Relaxed structures: β-Al0.75In0.25GaO3/β-Al1.5In0.25Ga0.25O3 on β-Al1.5In0.5O3(001)

Each layer is strained to the substrate's lattice, and an alloy is one ordered cell. In a superlattice, the layers' middles were held while the interfaces relaxed.

A superlattice of the two layers (Al22Ga13In5O60), relaxed in r2SCAN:
100
Lattice="12.283 0 0 0 3.035 0 5.5426 0 27.9346" pbc="T T T"
O 8.081 1.518 0.478
O 1.83 0 0.645
Ga 4.579 1.518 1.067
Ga 10.988 0 1.244
O 5.571 0 1.37
O 11.985 1.518 1.53
In 7.653 0 1.814
Al 1.517 1.518 1.789
O 3.311 1.518 2.437
O 9.699 0 2.603
O 1.37 0 3.168
O 7.586 1.518 3.35
Al 3.176 0 3.793
Al 9.495 1.518 3.973
O 5.046 0 4.087
O 11.339 1.518 4.252
Ga 6.053 1.518 4.407
Ga 12.338 0 4.527
O 2.874 1.518 4.898
O 9.213 0 5.062
O 6.702 1.518 6.09
O 12.777 0 6.324
Ga 3.2 1.518 6.699
Ga 9.613 0 6.861
O 4.194 0 7
O 10.619 1.518 7.142
In 6.281 0 7.433
Al 12.43 1.518 7.449
O 1.947 1.518 8.089
O 8.329 0 8.232
O 12.282 0 8.811
O 6.214 1.518 8.979
Al 14.098 0 9.433
Al 8.122 1.518 9.605
O 3.679 0 9.732
O 9.971 1.518 9.884
Ga 4.683 1.518 10.047
Ga 10.971 0 10.174
O 13.787 1.518 10.54
O 7.843 0 10.697
O 5.346 1.518 11.726
O 11.406 0 11.974
Ga 14.11 1.518 12.346
Ga 8.254 0 12.489
O 2.832 0 12.632
O 9.258 1.518 12.764
In 4.929 0 13.068
Al 11.061 1.518 13.1
O 12.849 1.518 13.734
O 6.986 0 13.869
O 10.886 0 14.493
O 4.872 1.518 14.61
Al 12.714 0 15.094
Al 6.804 1.518 15.243
O 14.594 0 15.326
O 8.68 1.518 15.487
Ga 3.31 1.518 15.628
Al 9.573 0 15.75
O 12.457 1.518 16.211
O 6.555 0 16.358
O 3.963 1.518 17.307
O 9.968 0 17.483
Al 12.811 1.518 17.935
Al 6.949 0 18.085
O 13.707 0 18.187
O 7.85 1.518 18.338
In 15.856 0 18.641
Al 9.697 1.518 18.614
O 11.528 1.518 19.208
O 5.685 0 19.378
O 9.556 0 20.019
O 15.825 1.518 20.163
Al 11.384 0 20.597
Al 5.495 1.518 20.768
O 13.264 0 20.861
O 7.364 1.518 21.036
Ga 14.257 1.518 21.179
Al 8.255 0 21.292
O 11.138 1.518 21.724
O 5.238 0 21.884
O 14.925 1.518 22.845
O 8.651 0 23.02
Al 11.48 1.518 23.458
Al 5.622 0 23.615
O 12.373 0 23.727
O 6.518 1.518 23.874
Al 8.361 1.518 24.148
In 14.519 0 24.175
O 10.202 1.518 24.736
O 16.644 0 24.909
O 8.223 0 25.543
O 14.49 1.518 25.693
Al 10.063 0 26.1
Al 16.46 1.518 26.282
O 11.942 0 26.421
O 6.047 1.518 26.598
Ga 12.945 1.518 26.746
Al 6.949 0 26.851
O 9.784 1.518 27.205
O 16.171 0 27.374
